Relaxed surfaces of ZnMg2Ga (I4/mcm)

Miller indices refer to the conventional cell with roughly a = 10.7 Å, c = 5.1 Å. A slab's termination, or an adsorbate's site, needn't be the most stable one. Unless it was free, the lattice is the bulk crystal's, which may come from another functional.

A (321) slab (16 Ga, 32 Mg and 16 Zn atoms), relaxed in r2SCAN:
64
Lattice="8.0424 0 0 -3.9738 14.2229 0 0 0 23.459" pbc="T T F"
Zn -1.31 7.154 7.089
Ga 3.342 4.581 7.258
Mg 1.124 2.931 7.397
Mg 1.155 6.11 7.503
Mg 0.489 9.195 7.466
Mg -1.338 11.806 7.553
Ga 2.307 0.376 7.816
Zn 4.085 2.327 7.877
Mg 6.17 4.52 8.025
Zn 0.833 14.116 8.031
Mg 3.407 10.026 8.105
Ga 6.629 1.721 8.228
Mg 3.834 13.269 8.246
Mg 4.227 6.919 8.313
Zn -2.104 9.187 8.304
Ga 1.309 11.729 8.627
Ga 1.983 8.085 9.614
Zn -2.833 11.124 9.834
Zn 3.337 3.964 9.94
Ga 0.71 4.508 9.876
Mg -0.7 7.077 9.865
Mg 0.875 1.457 9.991
Mg -0.886 13.079 10.276
Mg -0.261 10.024 10.386
Ga 3.666 1.545 10.573
Mg 1.974 14.072 10.597
Mg 6.258 3.055 10.817
Ga 5.114 5.719 10.827
Mg 4.603 8.587 10.903
Mg 2.581 10.944 11.087
Zn -3.58 13.128 11.07
Zn 2.499 5.996 11.292
Zn 1.57 8.227 12.167
Zn 7.649 1.095 12.389
Mg 1.488 3.279 12.372
Mg -0.534 5.636 12.556
Ga -1.045 8.504 12.632
Mg -2.19 11.168 12.642
Mg 2.095 0.151 12.862
Ga 0.402 12.678 12.886
Mg 4.33 4.199 13.073
Mg 4.955 1.144 13.183
Zn 0.731 10.259 13.519
Mg 3.193 12.766 13.468
Zn 6.902 3.098 13.625
Mg 4.768 7.146 13.594
Ga 3.359 9.715 13.583
Ga 2.086 6.138 13.845
Ga 2.759 2.494 14.832
Mg -0.158 7.304 15.146
Mg 0.235 0.954 15.213
Zn 6.172 5.036 15.155
Ga -2.56 12.502 15.231
Zn 3.236 0.107 15.428
Mg 0.662 4.197 15.354
Mg -2.102 9.703 15.434
Zn -0.016 11.896 15.581
Ga 1.762 13.847 15.643
Mg 5.406 2.416 15.906
Mg 3.58 5.028 15.993
Mg 2.914 8.113 15.956
Mg 2.945 11.292 16.062
Ga 0.726 9.642 16.2
Zn 5.379 7.068 16.37

A (211) slab (12 Ga, 24 Mg and 12 Zn atoms), relaxed in r2SCAN:
48
Lattice="8.0424 0 0 -2.3843 10.4942 0 0 0 25.1634" pbc="T T F"
Mg 3.745 3.379 7.353
Mg 1.897 5.923 7.817
Mg 6.657 3.963 7.966
Zn 1.225 3.197 8.098
Ga 1.391 8.584 8.602
Zn 3.962 7.981 8.748
Ga 4.548 5.599 8.897
Mg -1.021 7.146 8.921
Mg 2.543 0.753 8.954
Ga 5.151 2.008 9.244
Ga 5.793 9.671 9.625
Zn 0.375 4.796 9.912
Zn 3.152 10.049 9.88
Mg -0.181 1.94 10.21
Mg 2.943 3.59 10.367
Mg 2.199 6.734 10.771
Mg 5.866 4.21 11.08
Mg 0.176 9.138 11.206
Mg 5.085 7.398 11.398
Zn -0.418 6.381 11.688
Zn 4.808 1.098 11.759
Ga 2.102 1.469 12.039
Ga 2.839 9.091 12.399
Mg 5.481 10.32 12.519
Mg 0.972 4.082 12.644
Ga 3.614 5.311 12.765
Ga 6.735 2.439 13.125
Zn 4.029 2.809 13.405
Zn -1.172 8.021 13.475
Mg 1.367 7.004 13.765
Mg 6.277 5.263 13.958
Mg 0.587 10.192 14.084
Mg 4.254 7.667 14.392
Mg 5.894 0.318 14.796
Mg 0.976 1.968 14.953
Zn 3.301 4.353 15.284
Zn -1.965 9.606 15.251
Ga 0.66 4.731 15.539
Ga 3.686 1.9 15.919
Mg 6.294 3.155 16.209
Mg -0.568 7.256 16.243
Ga 1.905 8.803 16.267
Zn 2.491 6.421 16.415
Ga 5.062 5.818 16.561
Zn 7.612 0.711 17.065
Mg -0.204 10.439 17.197
Mg 4.556 8.479 17.347
Mg 5.092 0.529 17.811

A (210) slab (20 Ga, 40 Mg and 20 Zn atoms), relaxed in r2SCAN:
80
Lattice="5.0564 0 0 0 24.143 0 0 0 25.4711" pbc="T T F"
Mg 2.528 10.233 7.39
Mg 2.528 13.981 7.409
Ga 0 19.074 7.498
Mg 2.528 2.219 7.688
Zn 1.27 4.76 7.652
Zn 3.786 4.76 7.652
Ga 0 8.983 7.837
Ga 0 0.558 7.908
Mg 0 11.9 7.909
Mg 0 21.803 7.91
Mg 2.528 7.325 7.99
Zn 1.274 16.954 8.29
Zn 3.782 16.954 8.29
Ga 0 14.678 8.437
Mg 2.528 19.822 8.423
Mg 2.528 23.535 8.711
Mg 0 2.925 9.509
Mg 0 6.526 9.538
Ga 2.528 11.978 9.516
Zn 1.264 9.621 10.173
Zn 3.792 9.621 10.173
Mg 2.528 14.829 10.234
Mg 2.528 4.533 10.286
Mg 0 19.232 10.372
Zn 1.281 21.687 10.414
Zn 3.775 21.687 10.414
Ga 2.528 1.637 10.532
Ga 2.528 17.75 10.473
Mg 0 0.1 10.786
Mg 0 12.888 10.778
Ga 2.528 7.34 10.881
Mg 0 16.337 11.094
Ga 0 4.616 11.826
Mg 2.528 11.995 12.325
Mg 2.528 19.913 12.305
Mg 2.528 23.422 12.319
Ga 0 10.446 12.371
Mg 0 7.461 12.478
Zn 1.261 2.414 12.736
Zn 3.796 2.414 12.736
Zn 1.268 14.486 12.736
Zn 3.788 14.486 12.736
Mg 0 21.51 12.993
Mg 2.528 16.977 13.146
Ga 0 18.526 13.1
Mg 2.528 5.549 13.152
Mg 2.528 9.059 13.166
Ga 0 0.212 13.645
Mg 0 12.634 14.377
Ga 2.528 21.631 14.59
Mg 0 4.729 14.685
Mg 0 16.084 14.693
Ga 2.528 3.192 14.939
Ga 2.528 11.222 14.998
Zn 1.281 7.284 15.057
Zn 3.775 7.284 15.057
Mg 0 9.739 15.099
Mg 2.528 0.295 15.185
Mg 2.528 14.142 15.237
Zn 1.264 19.351 15.298
Zn 3.792 19.351 15.298
Mg 0 22.445 15.933
Mg 0 1.904 15.962
Ga 2.528 16.993 15.955
Mg 2.528 5.437 16.76
Mg 2.528 9.149 17.048
Ga 0 14.293 17.034
Zn 1.274 12.017 17.181
Zn 3.782 12.017 17.181
Mg 2.528 21.647 17.481
Ga 0 4.271 17.563
Mg 0 7.169 17.561
Mg 0 17.072 17.562
Ga 0 19.989 17.634
Zn 1.27 0.069 17.819
Zn 3.786 0.069 17.819
Mg 2.528 2.61 17.783
Ga 0 9.897 17.974
Mg 2.528 14.99 18.062
Mg 2.528 18.738 18.081

A (110) slab (8 Ga, 16 Mg and 8 Zn atoms), relaxed in r2SCAN with the first 11 atoms held:
32
Lattice="5.0564 0 0 2.5282 7.6347 0 0 0 28.0752" pbc="T T F"
Mg 2.528 2.303 12.013
Mg 2.528 5.331 12.013
Ga 5.056 3.817 12.433
Mg 5.056 1.035 13.281
Mg 5.056 6.599 13.281
Ga 2.528 1.455 14.795
Zn 1.264 3.817 14.795
Zn 3.792 3.817 14.795
Ga 2.528 6.179 14.795
Mg 5.056 1.035 16.309
Mg 5.056 6.599 16.309
Ga 5.056 1.56 7.254
Ga 5.056 6.074 7.254
Zn 3.795 3.817 7.455
Zn 6.318 3.817 7.455
Mg 2.528 1.083 8.337
Mg 2.528 6.551 8.337
Ga 2.528 3.817 9.687
Mg 5.056 2.317 10.016
Mg 5.056 5.318 10.016
Zn 1.264 0 10.824
Zn 3.792 0 10.824
Ga 5.056 3.817 17.138
Mg 2.528 2.305 17.588
Mg 2.528 5.33 17.588
Zn 1.264 0 18.62
Zn 3.792 0 18.62
Mg 5.056 2.316 19.647
Mg 5.056 5.319 19.647
Ga 2.528 3.817 20.164
Mg 2.528 1.016 20.873
Mg 2.528 6.619 20.873

A (411) slab (20 Ga, 40 Mg and 20 Zn atoms), relaxed in r2SCAN:
80
Lattice="10.7617 0 0 1.8527 11.7776 0 0 0 24.9771" pbc="T T F"
Zn 7.848 6.841 7.167
Mg 3.461 8.273 7.342
Mg 0.854 3.793 7.627
Mg 5.348 5.644 7.614
Ga 11.651 9.395 7.574
Zn 7.352 0.887 7.726
Mg 6.337 11.349 7.74
Ga 9.707 1.76 7.821
Mg 8.184 4.154 7.766
Mg 2.893 11.551 7.876
Ga 2.936 1.896 7.963
Mg 8.837 9.457 7.99
Zn 6.172 8.463 8.055
Mg 10.558 6.766 8.151
Ga 2.529 5.888 8.314
Zn 5.451 2.347 8.572
Zn 4.487 9.759 9.424
Zn 3.599 3.798 9.605
Mg 10.922 11.226 9.56
Ga 6.222 0.147 9.922
Mg 7.914 6.722 9.947
Mg 0.761 2.046 10.081
Ga 6.159 4.442 10.052
Ga 10.017 4.651 10.081
Mg 1.9 8.275 10.054
Mg 4.674 7.002 10.223
Mg 8.21 2.343 10.274
Mg 3.384 0.502 10.485
Ga 9.874 8.723 10.645
Mg 7.012 9.515 10.741
Zn 2.703 11.02 10.699
Zn 1.864 5.199 10.818
Mg 5.548 2.215 11.847
Zn 9.871 0.681 11.931
Zn 10.768 6.543 11.879
Ga 2.68 2.991 12.026
Mg 7.946 4.826 12.328
Mg 4.369 9.444 12.344
Mg 9.209 11.099 12.345
Ga 2.611 7.152 12.502
Ga 6.439 7.357 12.475
Mg 10.603 3.41 12.632
Mg 4.682 5.065 12.633
Mg 11.867 9.683 12.649
Zn 8.089 2.05 13.046
Ga 6.37 11.518 12.951
Mg 1.65 0.516 13.13
Zn 9.045 7.966 13.098
Mg 2.038 4.994 14.236
Zn 7.187 9.31 14.16
Zn 6.347 3.489 14.279
Ga 9.939 5.786 14.332
Mg 3.814 2.229 14.492
Mg 9.749 0.388 14.703
Mg 4.377 7.507 14.755
Mg 6.437 0.686 14.896
Mg 7.15 6.234 14.923
Ga 9.795 9.857 14.896
Ga 2.892 10.067 14.925
Mg 11.898 7.787 15.03
Ga 0.976 2.584 15.055
Mg 8.89 3.283 15.417
Zn 5.451 10.711 15.372
Zn 4.564 4.75 15.553
Zn 1.747 0.384 16.405
Ga 6.522 8.621 16.663
Mg 9.255 7.743 16.826
Zn 2.879 6.046 16.922
Ga 4.262 0.835 17.014
Mg 10.975 5.052 16.988
Mg 6.158 2.957 17.101
Ga 8.252 0.972 17.156
Mg 2.714 3.16 17.237
Mg 11.628 10.355 17.212
Zn 10.608 1.844 17.251
Mg 8.197 10.715 17.35
Ga 8.161 5.114 17.403
Mg 3.703 8.865 17.364
Mg 5.59 6.236 17.635
Zn 11.964 7.668 17.81

A (001) slab (20 Ga, 40 Mg and 20 Zn atoms), relaxed in r2SCAN:
80
Lattice="10.7971 0 0 0 10.7971 0 0 0 26.9609" pbc="T T F"
Zn 5.399 5.399 6.976
Zn 0 5.399 7.345
Ga 1.723 3.666 8.249
Mg 7.802 4.578 8.235
Mg 2.995 6.219 8.235
Ga 9.074 7.131 8.249
Mg 9.988 2.38 8.358
Mg 4.566 3.036 8.371
Mg 6.231 7.762 8.371
Mg 0.809 8.417 8.358
Mg 2.35 0.865 8.482
Ga 7.23 1.798 8.521
Ga 3.567 8.999 8.521
Mg 8.447 9.932 8.482
Zn 5.399 0 9.398
Zn 5.399 5.399 9.642
Zn 0 0 9.657
Zn 0 5.399 9.835
Ga 3.752 1.658 10.949
Mg 0.904 2.374 10.929
Ga 9.097 3.707 10.934
Mg 3.046 4.504 10.877
Mg 7.752 6.293 10.877
Ga 1.7 7.09 10.934
Mg 9.893 8.424 10.929
Ga 7.046 9.139 10.949
Mg 8.446 0.908 10.993
Mg 6.296 3.062 10.953
Mg 4.501 7.735 10.953
Mg 2.351 9.889 10.993
Zn 0 0 12.232
Zn 5.399 0 12.151
Zn 5.399 5.399 12.219
Zn 0 5.399 12.268
Mg 2.393 0.903 13.48
Ga 7.048 1.671 13.48
Mg 9.901 2.381 13.48
Mg 4.502 3.049 13.48
Ga 1.701 3.711 13.48
Mg 7.749 4.515 13.48
Mg 3.048 6.282 13.48
Ga 9.096 7.086 13.48
Mg 6.295 7.748 13.48
Mg 0.896 8.416 13.48
Ga 3.749 9.126 13.48
Mg 8.404 9.894 13.48
Zn 0 0 14.729
Zn 0 5.399 14.693
Zn 5.399 5.399 14.742
Zn 5.399 0 14.81
Mg 8.446 0.908 15.968
Ga 3.752 1.658 16.012
Mg 0.904 2.374 16.032
Mg 6.296 3.062 16.008
Ga 9.097 3.707 16.027
Ga 1.7 7.09 16.027
Mg 4.501 7.735 16.008
Mg 9.893 8.424 16.032
Ga 7.046 9.139 16.012
Mg 2.351 9.889 15.968
Mg 3.046 4.504 16.084
Mg 7.752 6.293 16.084
Zn 0 5.399 17.126
Zn 0 0 17.304
Zn 5.399 5.399 17.318
Zn 5.399 0 17.563
Ga 7.23 1.798 18.44
Ga 3.567 8.999 18.44
Mg 2.35 0.865 18.479
Mg 8.447 9.932 18.479
Mg 9.988 2.38 18.603
Mg 4.566 3.036 18.59
Mg 6.231 7.762 18.59
Mg 0.809 8.417 18.603
Ga 1.723 3.666 18.712
Mg 7.802 4.578 18.726
Mg 2.995 6.219 18.726
Ga 9.074 7.131 18.712
Zn 0 5.399 19.616
Zn 5.399 5.399 19.985

A (110) slab (16 Ga, 32 Mg and 16 Zn atoms), relaxed in r2SCAN:
64
Lattice="5.0564 0 0 0 15.2693 0 0 0 29.5893" pbc="T T F"
Ga 2.528 9.17 7.411
Ga 2.528 13.734 7.411
Zn 1.273 11.452 7.661
Zn 3.783 11.452 7.661
Mg 0 8.835 8.463
Mg 0 14.069 8.463
Mg 2.528 0.971 8.56
Mg 2.528 6.664 8.56
Ga 2.528 3.817 9.367
Mg 0 2.321 9.893
Mg 0 5.314 9.893
Ga 0 11.452 9.925
Mg 2.528 9.97 10.174
Mg 2.528 12.934 10.174
Zn 1.244 7.645 10.854
Zn 3.812 7.645 10.854
Zn 1.244 15.259 10.854
Zn 3.812 15.259 10.854
Mg 2.528 2.294 11.939
Mg 2.528 5.34 11.939
Mg 0 9.89 12.208
Mg 0 13.014 12.208
Ga 0 3.817 12.348
Ga 2.528 11.452 12.591
Mg 0 1.03 13.224
Mg 0 6.605 13.224
Mg 2.528 8.606 13.271
Mg 2.528 14.298 13.271
Ga 2.528 1.446 14.707
Zn 1.27 3.817 14.676
Zn 3.786 3.817 14.676
Ga 2.528 6.188 14.707
Ga 0 9.081 14.883
Zn 1.258 11.452 14.913
Zn 3.798 11.452 14.913
Ga 0 13.823 14.883
Mg 0 0.971 16.319
Mg 0 6.664 16.319
Mg 2.528 8.664 16.365
Mg 2.528 14.24 16.365
Ga 0 3.817 16.998
Ga 2.528 11.452 17.241
Mg 2.528 2.255 17.381
Mg 2.528 5.38 17.381
Mg 0 9.929 17.65
Mg 0 12.975 17.65
Zn 1.284 0.01 18.735
Zn 3.773 0.01 18.735
Zn 1.284 7.625 18.735
Zn 3.773 7.625 18.735
Mg 0 2.335 19.416
Mg 0 5.3 19.416
Ga 2.528 3.817 19.664
Mg 2.528 9.956 19.696
Mg 2.528 12.949 19.696
Ga 0 11.452 20.223
Mg 0 8.606 21.03
Mg 0 14.298 21.03
Mg 2.528 1.2 21.127
Mg 2.528 6.434 21.127
Zn 1.255 3.817 21.928
Zn 3.801 3.817 21.928
Ga 0 1.536 22.178
Ga 0 6.099 22.178
